Relaxed point defects in Cu2HgGeSe2S2 (C2)

Each is one defect in a periodic cell, named by the atoms that it adds and removes. Nearby atoms may have rearranged, and its site needn't be the most stable one. Unless it was free, the lattice is the bulk crystal's, which may come from another functional.

Ge in place of one Hg atom (Cu12Ge7Hg5S12Se12, charge +2), relaxed in r2SCAN:
48
Lattice="3.4832 -8.4627 5.0308 3.4832 8.4627 5.0308 -5.1402 0 10.0746" pbc="T T T"
S 0.553 1.417 1.887
Cu 1.158 -2.855 3.639
Cu 1.198 2.805 3.566
Se -0.503 -1.214 4.326
Se 1.604 -4.181 5.633
Se 1.418 1.581 5.669
Cu -0.244 -0.028 6.426
S 4.103 -1.48 7.056
S -1.984 1.31 7.084
S 4.003 4.13 7.066
Ge 2.147 2.917 7.533
Ge 2.285 -2.719 7.566
Ge -3.802 0.083 7.597
S 0.385 -1.563 7.977
S 0.293 4.136 8.047
Cu -1.364 -2.849 8.682
Cu 4.688 0.022 8.686
Cu -1.452 2.805 8.721
Se 2.978 -4.092 9.383
Se -3.078 -1.272 9.413
Se 2.924 1.558 9.356
Hg 0.918 -5.656 10.065
Hg 0.916 -0.042 10.065
Hg 0.914 5.65 10.07
Se 4.913 -1.277 10.721
Se -1.141 -4.096 10.75
Se -1.091 1.555 10.775
Cu 3.28 2.799 11.411
Cu 3.196 -2.854 11.455
Cu -2.857 0.02 11.451
S 1.546 4.137 12.092
S 1.453 -1.56 12.16
Ge 5.639 0.081 12.535
Ge -0.446 -2.718 12.56
Ge -0.31 2.915 12.594
S -2.264 -1.482 13.077
S 3.818 1.305 13.051
S -2.165 4.125 13.068
Cu 2.068 -0.019 13.71
Se 0.233 -4.174 14.5
Se 0.413 1.588 14.464
Ge -1.65 -5.672 15.104
Hg -1.654 0.042 15.102
Hg -1.652 5.628 15.103
Se 2.339 -1.212 15.809
Cu 0.677 -2.857 16.499
Cu 0.634 2.805 16.569
S 1.283 1.416 18.25

Ge in place of one Hg atom (Cu12Ge7Hg5S12Se12, charge +1, atomic moments summing to 0.8 μB), relaxed in r2SCAN:
48
Lattice="3.4832 -8.4627 5.0308 3.4832 8.4627 5.0308 -5.1402 0 10.0746" pbc="T T T"
S 0.566 1.335 2.02
Cu 1.176 -2.854 3.644
Cu 1.181 2.817 3.611
Se -0.522 -1.253 4.353
Se 1.542 -4.121 5.68
Se 1.431 1.575 5.699
Cu -0.253 -0.03 6.428
S 4.073 -1.492 7.065
S -1.998 1.304 7.068
S 4.031 4.134 7.063
Ge 2.186 -8.39 7.546
Ge 2.179 2.915 7.543
Ge 2.236 -2.716 7.555
S 0.362 -1.534 8.014
S 0.321 4.128 8.033
Cu -1.383 -2.844 8.681
Cu 4.677 0.003 8.681
Cu -1.449 2.817 8.679
Se 2.959 -4.071 9.38
Se -3.092 -1.255 9.391
Se 2.952 1.574 9.382
Hg 0.919 -5.644 10.066
Hg 0.914 -0.007 10.06
Hg 0.915 5.625 10.072
Se 4.923 -1.261 10.74
Se -1.122 1.57 10.746
Se -1.122 -4.073 10.751
Cu 3.213 -2.849 11.454
Cu -2.848 -0.003 11.456
Cu 3.28 2.806 11.453
S 1.476 -1.523 12.118
S 1.518 4.127 12.105
Ge -0.35 -8.383 12.585
Ge -0.396 -2.709 12.568
Ge -0.341 2.911 12.582
S -2.238 -1.496 13.07
S 3.836 1.297 13.069
S -2.193 4.127 13.07
Cu 2.079 -0.021 13.709
Se 0.301 -4.1 14.447
Se 0.399 1.582 14.437
Ge -1.638 -5.699 15.107
Hg -1.655 0.025 15.104
Hg -1.654 5.642 15.1
Se 2.353 -1.252 15.786
Cu 0.653 -2.858 16.497
Cu 0.654 2.818 16.528
S 1.267 1.341 18.126

One Cu vacancy (Cu23Ge12Hg12S24Se24, charge -1), relaxed in r2SCAN:
95
Lattice="0.9131 8.4627 10.0681 -0.9131 8.4627 -10.0681 -12.1066 5.6418 0.0131" pbc="T T T"
Cu -4.657 11.283 -8.639
S -6.419 12.581 -8.032
S -12.443 15.363 -7.99
Ge -2.196 8.588 -7.535
Ge -8.267 11.359 -7.514
S -4.081 9.765 -7.055
S -10.095 12.571 -7.144
Cu -11.805 11.274 -6.452
Cu -5.825 8.433 -6.446
Se -1.429 7.219 -5.72
Se -7.492 10.029 -5.684
Hg -9.564 14.061 -5.167
Hg -3.455 5.66 -5.034
Hg -9.533 8.465 -5.008
Hg -3.483 11.283 -5.043
Se -11.578 10.041 -4.354
Se -5.526 12.858 -4.35
Se -5.513 7.21 -4.348
Se -11.554 15.678 -4.346
Cu -1.145 8.453 -3.628
Cu -7.228 11.284 -3.591
Cu -1.157 14.105 -3.601
Cu -7.252 16.925 -3.605
S -2.91 4.114 -3.011
S -8.958 6.958 -2.983
S -2.91 9.763 -3
S -8.995 12.606 -3.02
S -2.918 15.421 -2.995
S -8.976 18.257 -2.963
Ge -4.764 8.547 -2.507
Ge -10.824 11.366 -2.506
Ge -4.773 14.199 -2.515
Ge -10.824 17.022 -2.502
S -0.581 6.938 -2.037
S -6.621 9.763 -2.018
S -0.557 12.612 -2.004
S -6.632 15.412 -2.025
Cu -2.336 5.617 -1.419
Cu -2.303 11.278 -1.426
Cu -8.39 14.089 -1.421
Cu -8.315 8.405 -1.326
Se -4.038 7.195 -0.669
Se -10.074 10.009 -0.682
Se -4.01 12.862 -0.679
Se -10.072 15.684 -0.659
Hg -0.007 8.46 -0.014
Hg -6.05 11.287 0.007
Hg -6.054 16.941 0.005
Hg -12.007 19.859 0
Hg -6.164 5.716 0.06
Hg -12.068 8.383 0.098
Se -2.023 4.377 0.673
Se -2.043 10.036 0.675
Se -8.107 12.847 0.682
Se -2.026 15.69 0.698
Se -8.083 18.503 0.689
Se -8.214 7.185 0.754
Cu -3.736 8.445 1.413
Cu -9.811 11.246 1.393
Cu -3.715 14.102 1.421
Cu -9.776 16.925 1.436
S -5.489 9.764 2.032
S -11.55 12.581 2.036
S -5.492 15.397 2.032
S -11.546 18.243 2.024
Ge -1.295 5.719 2.512
Ge -7.354 8.545 2.487
Ge -1.284 11.38 2.506
Ge -7.347 14.181 2.522
S -3.146 6.942 3.003
S -9.202 9.772 3.007
S -3.144 12.586 3.006
S -9.196 15.407 3.013
Cu -4.914 5.631 3.611
Cu -10.968 8.445 3.612
Cu -4.901 11.267 3.612
Cu -10.954 14.086 3.616
Se -0.529 10.04 4.35
Se -0.535 4.405 4.365
Se -6.598 7.239 4.356
Se -6.587 12.861 4.371
Hg -2.58 8.473 5.029
Hg -8.632 11.274 5.033
Se -4.623 10.042 5.728
Se -10.662 12.86 5.717
Cu -0.229 11.268 6.457
Cu -6.294 14.1 6.474
Ge -3.861 11.382 7.566
Ge -9.881 14.17 7.563
S 0.378 9.766 8.031
S -5.706 12.605 8.069
Cu -1.367 8.459 8.66
Cu -7.51 11.343 8.683
Se -3.092 10.036 9.395
Se -9.101 12.981 9.444
